Relaxed structures from a DFT study of the reaction MoO2Cl* → MoO2* + Cl* (further dissociation; following MoO2Cl2 → MoO2Cl* + Cl*; the grafted Mo is bonded to three Cu of the surface) on bare Cu(111)

They can include metastable forms and reference structures, such as a clean host or a free molecule. Learned potentials proposed many of the starting structures, and made any amorphous part.

A slab (Cl2Cu64MoO2), relaxed in r2SCAN+rVV10 with the first 32 atoms held:
69
Lattice="10.07 0 0 -5.035 8.7209 0 0 0 22.5" pbc="T T F"
Cu 0 1.454 6
Cu 2.518 1.454 6
Cu 5.035 1.454 6
Cu 7.553 1.454 6
Cu -1.259 3.634 6
Cu 1.259 3.634 6
Cu 3.776 3.634 6
Cu 6.294 3.634 6
Cu -2.517 5.814 6
Cu 0 5.814 6
Cu 2.517 5.814 6
Cu 5.035 5.814 6
Cu -3.776 7.994 6
Cu -1.259 7.994 6
Cu 1.259 7.994 6
Cu 3.776 7.994 6
Cu 1.259 0.727 8.056
Cu 3.776 0.727 8.056
Cu 6.294 0.727 8.056
Cu 8.811 0.727 8.056
Cu 0 2.907 8.056
Cu 2.517 2.907 8.056
Cu 5.035 2.907 8.056
Cu 7.552 2.907 8.056
Cu -1.259 5.087 8.056
Cu 1.259 5.087 8.056
Cu 3.776 5.087 8.056
Cu 6.294 5.087 8.056
Cu -2.518 7.267 8.056
Cu 0 7.267 8.056
Cu 2.518 7.267 8.056
Cu 5.035 7.267 8.056
Cu 2.515 0 10.09
Cu 5.044 0.007 10.093
Cu -1.262 2.193 10.072
Cu 1.263 2.187 10.083
Cu 3.778 2.185 10.094
Cu 6.268 2.214 10.072
Cu -0.02 4.354 10.126
Cu 2.514 4.374 10.087
Cu 5.037 4.373 10.111
Cu -1.279 6.532 10.122
Cu 1.25 6.549 10.093
Cu 6.292 6.53 10.113
Cu 2.522 8.699 10.076
Cu 5.012 8.709 10.108
Cu 7.554 4.352 10.154
Cu 3.786 6.557 10.164
Cu 7.492 1.466 11.993
Cu 0.03 1.469 12.063
Cu 2.523 1.456 12.125
Cu 5.01 1.45 12.136
Cu 1.273 3.641 12.128
Cu 3.741 3.624 12.108
Cu 0.009 5.818 12.13
Cu 2.486 5.809 12.128
Cu -3.756 8.022 12.098
Cu -1.25 8.009 12.124
Cu 1.249 8.003 12.143
Cu -1.232 3.584 12.249
Cu 6.272 3.588 12.203
Cu -2.468 5.839 12.194
Cu 4.985 5.835 12.178
Cu 3.765 8.017 12.295
Cl 6.272 5.143 13.993
Mo 8.05 1.078 14.311
O 3.997 8.346 14.294
Cl -0.837 2.993 14.85
O 6.626 0.893 15.193

A slab (Cl2Cu64MoO2), relaxed in r2SCAN+rVV10 with the first 32 atoms held:
69
Lattice="10.07 0 0 -5.035 8.7209 0 0 0 22.5" pbc="T T F"
Cu 0 1.454 6
Cu 2.518 1.454 6
Cu 5.035 1.454 6
Cu 7.553 1.454 6
Cu -1.259 3.634 6
Cu 1.259 3.634 6
Cu 3.776 3.634 6
Cu 6.294 3.634 6
Cu -2.517 5.814 6
Cu 0 5.814 6
Cu 2.517 5.814 6
Cu 5.035 5.814 6
Cu -3.776 7.994 6
Cu -1.259 7.994 6
Cu 1.259 7.994 6
Cu 3.776 7.994 6
Cu 1.259 0.727 8.056
Cu 3.776 0.727 8.056
Cu 6.294 0.727 8.056
Cu 8.811 0.727 8.056
Cu 0 2.907 8.056
Cu 2.517 2.907 8.056
Cu 5.035 2.907 8.056
Cu 7.552 2.907 8.056
Cu -1.259 5.087 8.056
Cu 1.259 5.087 8.056
Cu 3.776 5.087 8.056
Cu 6.294 5.087 8.056
Cu -2.518 7.267 8.056
Cu 0 7.267 8.056
Cu 2.518 7.267 8.056
Cu 5.035 7.267 8.056
Cu 2.514 0.004 10.083
Cu 5.036 0.01 10.09
Cu 10.046 0.017 10.148
Cu -1.252 2.181 10.094
Cu 1.239 2.174 10.119
Cu 3.776 2.197 10.108
Cu 6.286 2.197 10.098
Cu -0.007 4.361 10.091
Cu 2.531 4.354 10.1
Cu 5.032 4.36 10.113
Cu 7.533 4.352 10.117
Cu -1.264 6.545 10.087
Cu 1.258 6.547 10.093
Cu 3.783 6.547 10.132
Cu 6.277 6.537 10.106
Cu 2.519 8.715 10.087
Cu 2.529 1.444 12.111
Cu 5.028 1.423 12.127
Cu 7.513 1.468 12.088
Cu -1.262 3.658 12.125
Cu 1.251 3.656 12.11
Cu -2.489 5.836 12.116
Cu -0.01 5.821 12.129
Cu 2.468 5.809 12.103
Cu -3.748 7.998 12.104
Cu -1.263 7.997 12.132
Cu 1.223 7.996 12.125
Cu 0.03 1.493 12.235
Cu 3.741 3.613 12.179
Cu 6.325 3.617 12.206
Cu 5.054 5.838 12.162
Cu 3.75 7.959 12.211
Cl 4.984 4.397 14.003
Mo 8.439 0.91 14.299
O -0.061 1.648 14.303
O 3.564 7.901 14.267
Cl 6.966 1.723 15.809

A slab (Cl2Cu64MoO2), relaxed in r2SCAN+rVV10 with the first 32 atoms held:
69
Lattice="10.07 0 0 -5.035 8.7209 0 0 0 22.5" pbc="T T F"
Cu 0 1.454 6
Cu 2.518 1.454 6
Cu 5.035 1.454 6
Cu 7.552 1.454 6
Cu -1.259 3.634 6
Cu 1.259 3.634 6
Cu 3.776 3.634 6
Cu 6.294 3.634 6
Cu -2.518 5.814 6
Cu 0 5.814 6
Cu 2.518 5.814 6
Cu 5.035 5.814 6
Cu -3.776 7.994 6
Cu -1.259 7.994 6
Cu 1.259 7.994 6
Cu 3.776 7.994 6
Cu 1.259 0.727 8.056
Cu 3.776 0.727 8.056
Cu 6.294 0.727 8.056
Cu 8.811 0.727 8.056
Cu 0 2.907 8.056
Cu 2.518 2.907 8.056
Cu 5.035 2.907 8.056
Cu 7.552 2.907 8.056
Cu -1.259 5.087 8.056
Cu 1.259 5.087 8.056
Cu 3.776 5.087 8.056
Cu 6.294 5.087 8.056
Cu -2.518 7.267 8.056
Cu 0 7.267 8.056
Cu 2.518 7.267 8.056
Cu 5.035 7.267 8.056
Cu 2.519 0.006 10.095
Cu 7.523 0.014 10.137
Cu 10.061 0.003 10.088
Cu 1.257 2.184 10.091
Cu 3.773 2.181 10.078
Cu 6.298 2.2 10.12
Cu 8.793 2.174 10.114
Cu -0.001 4.363 10.082
Cu 2.512 4.362 10.087
Cu 5.034 4.36 10.115
Cu 7.54 4.363 10.118
Cu -1.278 6.537 10.125
Cu 3.786 6.533 10.114
Cu 6.288 6.534 10.114
Cu 1.254 6.563 10.107
Cu 0.003 8.715 10.087
Cu 0.022 1.459 12.12
Cu 2.506 1.458 12.143
Cu 4.977 1.469 12.089
Cu -1.219 3.642 12.1
Cu 1.258 3.632 12.13
Cu 3.734 3.623 12.115
Cu 0.001 5.793 12.113
Cu 2.505 5.796 12.11
Cu -3.785 8.031 12.111
Cu -1.285 8.013 12.122
Cu 3.784 8 12.102
Cu 7.592 1.482 12.222
Cu 6.268 3.615 12.177
Cu -2.481 5.842 12.187
Cu 4.982 5.845 12.187
Cu 1.237 7.946 12.227
Cl 6.292 5.113 14.005
Mo 5.937 0.948 14.296
O 7.519 1.664 14.277
O 1.046 7.941 14.302
Cl 4.495 1.805 15.813

A slab (Cl2Cu64MoO2), relaxed in r2SCAN+rVV10 with the first 32 atoms held:
69
Lattice="10.07 0 0 -5.035 8.7209 0 0 0 22.5" pbc="T T F"
Cu 0 1.454 6
Cu 2.518 1.454 6
Cu 5.035 1.454 6
Cu 7.553 1.454 6
Cu -1.259 3.634 6
Cu 1.259 3.634 6
Cu 3.776 3.634 6
Cu 6.294 3.634 6
Cu -2.517 5.814 6
Cu 0 5.814 6
Cu 2.517 5.814 6
Cu 5.035 5.814 6
Cu -3.776 7.994 6
Cu -1.259 7.994 6
Cu 1.259 7.994 6
Cu 3.776 7.994 6
Cu 1.259 0.727 8.056
Cu 3.776 0.727 8.056
Cu 6.294 0.727 8.056
Cu 8.811 0.727 8.056
Cu 0 2.907 8.056
Cu 2.517 2.907 8.056
Cu 5.035 2.907 8.056
Cu 7.552 2.907 8.056
Cu -1.259 5.087 8.056
Cu 1.259 5.087 8.056
Cu 3.776 5.087 8.056
Cu 6.294 5.087 8.056
Cu -2.518 7.267 8.056
Cu 0 7.267 8.056
Cu 2.518 7.267 8.056
Cu 5.035 7.267 8.056
Cu 2.51 0 10.091
Cu 5.027 0 10.081
Cu 7.548 0.018 10.125
Cu 1.255 2.187 10.088
Cu 3.768 2.199 10.113
Cu 6.291 2.19 10.117
Cu 8.798 2.187 10.113
Cu 5.039 4.347 10.119
Cu -0.021 4.355 10.115
Cu 2.533 4.378 10.138
Cu 7.541 4.361 10.114
Cu -1.265 6.544 10.087
Cu 1.27 6.533 10.109
Cu 3.759 6.54 10.085
Cu 6.287 6.544 10.075
Cu 5.028 8.716 10.095
Cu 0.021 1.442 12.111
Cu 2.496 1.433 12.121
Cu 5.007 1.416 12.099
Cu 1.246 3.624 12.104
Cu -0.025 5.833 12.111
Cu -2.521 5.856 12.114
Cu 5.063 5.857 12.084
Cu -3.783 8.002 12.144
Cu -1.275 7.996 12.129
Cu 1.224 8.005 12.113
Cu 3.79 8.007 12.121
Cu 7.545 1.408 12.185
Cu 3.766 3.586 12.222
Cu -1.22 3.663 12.186
Cu 6.276 3.667 12.175
Cu 2.473 5.858 12.227
Cl 7.557 2.895 14.003
O 3.966 3.561 14.278
Mo 4.136 5.289 14.292
O 2.566 6.028 14.301
Cl 5.608 6.117 15.796

A slab (Cl2Cu64MoO2), relaxed in r2SCAN+rVV10 with the first 32 atoms held:
69
Lattice="10.07 0 0 -5.035 8.7209 0 0 0 22.5" pbc="T T F"
Cu 0 1.454 6
Cu 2.518 1.454 6
Cu 5.035 1.454 6
Cu 7.553 1.454 6
Cu -1.259 3.634 6
Cu 1.259 3.634 6
Cu 3.776 3.634 6
Cu 6.294 3.634 6
Cu -2.517 5.814 6
Cu 0 5.814 6
Cu 2.517 5.814 6
Cu 5.035 5.814 6
Cu -3.776 7.994 6
Cu -1.259 7.994 6
Cu 1.259 7.994 6
Cu 3.776 7.994 6
Cu 1.259 0.727 8.056
Cu 3.776 0.727 8.056
Cu 6.294 0.727 8.056
Cu 8.811 0.727 8.056
Cu 0 2.907 8.056
Cu 2.517 2.907 8.056
Cu 5.035 2.907 8.056
Cu 7.552 2.907 8.056
Cu -1.259 5.087 8.056
Cu 1.259 5.087 8.056
Cu 3.776 5.087 8.056
Cu 6.294 5.087 8.056
Cu -2.518 7.267 8.056
Cu 0 7.267 8.056
Cu 2.518 7.267 8.056
Cu 5.035 7.267 8.056
Cu 7.547 0.015 10.121
Cu 1.251 2.174 10.063
Cu 3.768 2.204 10.116
Cu 6.294 2.19 10.101
Cu 8.803 2.192 10.116
Cu -0.027 4.355 10.1
Cu 2.521 4.361 10.109
Cu 7.547 4.367 10.133
Cu -1.265 6.529 10.12
Cu 1.247 6.546 10.054
Cu 3.796 6.542 10.074
Cu 6.289 6.533 10.119
Cu -5.027 8.711 10.114
Cu -2.53 8.716 10.115
Cu -0.001 8.719 10.087
Cu 5.031 4.36 10.168
Cu 0.01 1.439 12.111
Cu 5.016 1.421 12.099
Cu 2.5 1.458 12.132
Cu 1.192 3.578 12.074
Cu 2.511 5.933 12.057
Cu -1.231 8.009 12.115
Cu 1.239 7.998 12.148
Cu 3.764 8.017 12.122
Cu 7.55 1.407 12.185
Cu 3.789 3.592 12.239
Cu 6.27 3.624 12.16
Cu -1.224 3.655 12.218
Cu -2.47 5.839 12.163
Cu 0.049 5.81 12.161
Cu 4.979 5.831 12.196
Cu -3.774 8.033 12.192
Cl 7.495 2.891 13.995
Cl -3.743 6.524 13.998
Mo 2.063 4.662 14.103
O 3.589 3.804 14.265
O 1.199 5.152 15.47

A slab (Cl2Cu64MoO2), relaxed in r2SCAN+rVV10 with the first 32 atoms held:
69
Lattice="10.07 0 0 -5.035 8.7209 0 0 0 22.5" pbc="T T F"
Cu 0 1.454 6
Cu 2.518 1.454 6
Cu 5.035 1.454 6
Cu 7.553 1.454 6
Cu -1.259 3.634 6
Cu 1.259 3.634 6
Cu 3.776 3.634 6
Cu 6.294 3.634 6
Cu -2.517 5.814 6
Cu 0 5.814 6
Cu 2.517 5.814 6
Cu 5.035 5.814 6
Cu -3.776 7.994 6
Cu -1.259 7.994 6
Cu 1.259 7.994 6
Cu 3.776 7.994 6
Cu 1.259 0.727 8.056
Cu 3.776 0.727 8.056
Cu 6.294 0.727 8.056
Cu 8.811 0.727 8.056
Cu 0 2.907 8.056
Cu 2.517 2.907 8.056
Cu 5.035 2.907 8.056
Cu 7.552 2.907 8.056
Cu -1.259 5.087 8.056
Cu 1.259 5.087 8.056
Cu 3.776 5.087 8.056
Cu 6.294 5.087 8.056
Cu -2.518 7.267 8.056
Cu 0 7.267 8.056
Cu 2.518 7.267 8.056
Cu 5.035 7.267 8.056
Cu 2.5 0.001 10.123
Cu 5.031 0 10.084
Cu 7.549 0.02 10.107
Cu -1.265 2.19 10.112
Cu 1.256 2.176 10.066
Cu 3.771 2.169 10.058
Cu 6.288 2.189 10.111
Cu -0.034 4.357 10.089
Cu 2.513 4.373 10.103
Cu 5.064 4.369 10.104
Cu 7.547 4.369 10.139
Cu -1.271 6.536 10.111
Cu 1.274 6.53 10.109
Cu 3.771 6.519 10.133
Cu 6.283 6.543 10.117
Cu -5.029 8.714 10.108
Cu 0.013 1.449 12.118
Cu 5.006 1.427 12.125
Cu 1.18 3.599 12.062
Cu 3.844 3.577 12.053
Cu 0.007 5.82 12.126
Cu -1.238 8.02 12.116
Cu 1.236 8.009 12.114
Cu 3.761 8.02 12.1
Cu 7.547 1.408 12.178
Cu 2.515 1.5 12.168
Cu 6.261 3.627 12.187
Cu -1.229 3.66 12.197
Cu 5 5.795 12.195
Cu -2.485 5.851 12.165
Cu 2.497 5.877 12.246
Cu -3.777 8.048 12.188
Cl 7.559 2.89 13.993
Cl -3.762 6.559 14.001
Mo 2.519 3.829 14.1
O 2.557 5.579 14.265
O 2.48 2.829 15.461

A slab (Cl2Cu64MoO2), relaxed in r2SCAN+rVV10 with the first 32 atoms held:
69
Lattice="10.07 0 0 -5.035 8.7209 0 0 0 22.5" pbc="T T F"
Cu 0 1.454 6
Cu 2.518 1.454 6
Cu 5.035 1.454 6
Cu 7.553 1.454 6
Cu -1.259 3.634 6
Cu 1.259 3.634 6
Cu 3.776 3.634 6
Cu 6.294 3.634 6
Cu -2.517 5.814 6
Cu 0 5.814 6
Cu 2.517 5.814 6
Cu 5.035 5.814 6
Cu -3.776 7.994 6
Cu -1.259 7.994 6
Cu 1.259 7.994 6
Cu 3.776 7.994 6
Cu 1.259 0.727 8.056
Cu 3.776 0.727 8.056
Cu 6.294 0.727 8.056
Cu 8.811 0.727 8.056
Cu 0 2.907 8.056
Cu 2.517 2.907 8.056
Cu 5.035 2.907 8.056
Cu 7.552 2.907 8.056
Cu -1.259 5.087 8.056
Cu 1.259 5.087 8.056
Cu 3.776 5.087 8.056
Cu 6.294 5.087 8.056
Cu -2.518 7.267 8.056
Cu 0 7.267 8.056
Cu 2.518 7.267 8.056
Cu 5.035 7.267 8.056
Cu 1.233 6.554 10.042
Cu 7.557 0.016 10.126
Cu 1.252 2.189 10.098
Cu 3.776 2.194 10.114
Cu 6.304 2.193 10.112
Cu 8.799 2.183 10.101
Cu 5.037 4.343 10.131
Cu -0.016 4.354 10.121
Cu 2.529 4.357 10.097
Cu 7.544 4.373 10.139
Cu -3.762 6.548 10.084
Cu -1.265 6.542 10.11
Cu 3.767 6.54 10.059
Cu -2.526 8.713 10.109
Cu -0.014 8.713 10.112
Cu 5.043 8.699 10.136
Cu 2.424 5.869 12.045
Cu 0.012 1.448 12.107
Cu 5.034 1.437 12.096
Cu 2.495 1.461 12.103
Cu 1.265 3.648 12.148
Cu 0.019 5.818 12.117
Cu 5.05 5.856 12.068
Cu 1.261 7.998 12.138
Cu 7.559 1.406 12.186
Cu -1.209 3.645 12.18
Cu 3.756 3.568 12.229
Cu 6.244 3.672 12.202
Cu -2.51 5.817 12.159
Cu -3.809 8.024 12.224
Cu -1.21 8.03 12.173
Cu 3.765 7.958 12.183
Cl 7.561 2.918 13.987
Cl -2.39 7.28 14.008
Mo 3.695 5.555 14.114
O 3.748 3.806 14.27
O 3.846 6.553 15.47

A slab (Cl2Cu64MoO2, net moment 0.8 μB), relaxed in r2SCAN+rVV10 with the first 32 atoms held:
69
Lattice="10.07 0 0 -5.035 8.7209 0 0 0 22.5" pbc="T T F"
Cu 0 1.454 6
Cu 2.518 1.454 6
Cu 5.035 1.454 6
Cu 7.553 1.454 6
Cu -1.259 3.634 6
Cu 1.259 3.634 6
Cu 3.776 3.634 6
Cu 6.294 3.634 6
Cu -2.517 5.814 6
Cu 0 5.814 6
Cu 2.517 5.814 6
Cu 5.035 5.814 6
Cu -3.776 7.994 6
Cu -1.259 7.994 6
Cu 1.259 7.994 6
Cu 3.776 7.994 6
Cu 1.259 0.727 8.056
Cu 3.776 0.727 8.056
Cu 6.294 0.727 8.056
Cu 8.811 0.727 8.056
Cu 0 2.907 8.056
Cu 2.517 2.907 8.056
Cu 5.035 2.907 8.056
Cu 7.552 2.907 8.056
Cu -1.259 5.087 8.056
Cu 1.259 5.087 8.056
Cu 3.776 5.087 8.056
Cu 6.294 5.087 8.056
Cu -2.518 7.267 8.056
Cu 0 7.267 8.056
Cu 2.518 7.267 8.056
Cu 5.035 7.267 8.056
Cu 1.235 6.555 10.042
Cu 7.559 0.016 10.13
Cu 1.252 2.187 10.096
Cu 3.776 2.198 10.12
Cu 6.304 2.19 10.109
Cu 8.8 2.183 10.102
Cu 5.035 4.345 10.136
Cu -2.525 4.372 10.133
Cu -0.017 4.354 10.119
Cu 2.53 4.356 10.097
Cu -3.765 6.546 10.087
Cu -1.263 6.543 10.107
Cu 3.769 6.545 10.051
Cu -2.526 8.713 10.11
Cu -0.015 8.714 10.114
Cu 5.043 8.699 10.139
Cu 2.445 5.872 12.029
Cu 5.031 1.438 12.099
Cu 0.012 1.451 12.109
Cu 2.496 1.466 12.105
Cu 1.265 3.649 12.14
Cu -2.509 5.816 12.147
Cu 0.028 5.82 12.112
Cu 5.028 5.862 12.07
Cu 1.26 7.997 12.139
Cu 7.558 1.406 12.188
Cu -1.207 3.649 12.178
Cu 6.246 3.668 12.184
Cu -3.812 8.025 12.222
Cu -1.213 8.028 12.177
Cu 3.763 7.963 12.198
Cu 3.757 3.581 12.255
Cl 7.546 2.937 13.981
Cl -2.421 7.258 14.002
Mo 3.651 5.566 14.174
O 3.775 3.809 14.277
O 3.839 6.587 15.511

A slab (Cl2Cu64MoO2), relaxed in r2SCAN+rVV10 with the first 32 atoms held:
69
Lattice="10.07 0 0 -5.035 8.7209 0 0 0 22.5" pbc="T T F"
Cu 0 1.454 6
Cu 2.518 1.454 6
Cu 5.035 1.454 6
Cu 7.552 1.454 6
Cu -1.259 3.634 6
Cu 1.259 3.634 6
Cu 3.776 3.634 6
Cu 6.294 3.634 6
Cu -2.518 5.814 6
Cu 0 5.814 6
Cu 2.518 5.814 6
Cu 5.035 5.814 6
Cu -3.776 7.994 6
Cu -1.259 7.994 6
Cu 1.259 7.994 6
Cu 3.776 7.994 6
Cu 1.259 0.727 8.056
Cu 3.776 0.727 8.056
Cu 6.294 0.727 8.056
Cu 8.811 0.727 8.056
Cu 0 2.907 8.056
Cu 2.518 2.907 8.056
Cu 5.035 2.907 8.056
Cu 7.552 2.907 8.056
Cu -1.259 5.087 8.056
Cu 1.259 5.087 8.056
Cu 3.776 5.087 8.056
Cu 6.294 5.087 8.056
Cu -2.518 7.267 8.056
Cu 0 7.267 8.056
Cu 2.518 7.267 8.056
Cu 5.035 7.267 8.056
Cu 2.501 0.007 10.113
Cu 5.038 0.002 10.089
Cu 7.553 0.01 10.132
Cu -1.255 2.174 10.133
Cu 1.252 2.184 10.117
Cu 3.755 2.184 10.138
Cu 6.298 2.194 10.113
Cu 5.039 4.34 10.123
Cu -0.015 4.354 10.121
Cu 2.53 4.357 10.1
Cu 7.539 4.355 10.105
Cu -1.261 6.538 10.093
Cu 1.241 6.546 10.051
Cu 3.771 6.536 10.069
Cu -3.762 6.572 10.078
Cu 5.029 8.715 10.13
Cu 5.031 1.412 12.099
Cu 1.262 3.685 12.126
Cu -2.504 5.845 12.108
Cu -0.013 5.835 12.137
Cu 2.426 5.864 12.078
Cu 5.102 5.86 12.062
Cu -1.239 7.979 12.109
Cu 1.232 7.986 12.149
Cu 2.543 1.448 12.178
Cu 7.534 1.392 12.182
Cu -0.028 1.464 12.155
Cu 3.771 3.581 12.213
Cu -1.231 3.677 12.177
Cu 6.261 3.674 12.204
Cu 3.742 7.934 12.166
Cu -3.773 7.964 12.227
Cl 1.234 0.83 14.002
Cl 7.589 2.872 13.984
Mo 3.788 5.552 14.105
O 3.8 3.799 14.252
O 3.885 6.555 15.463
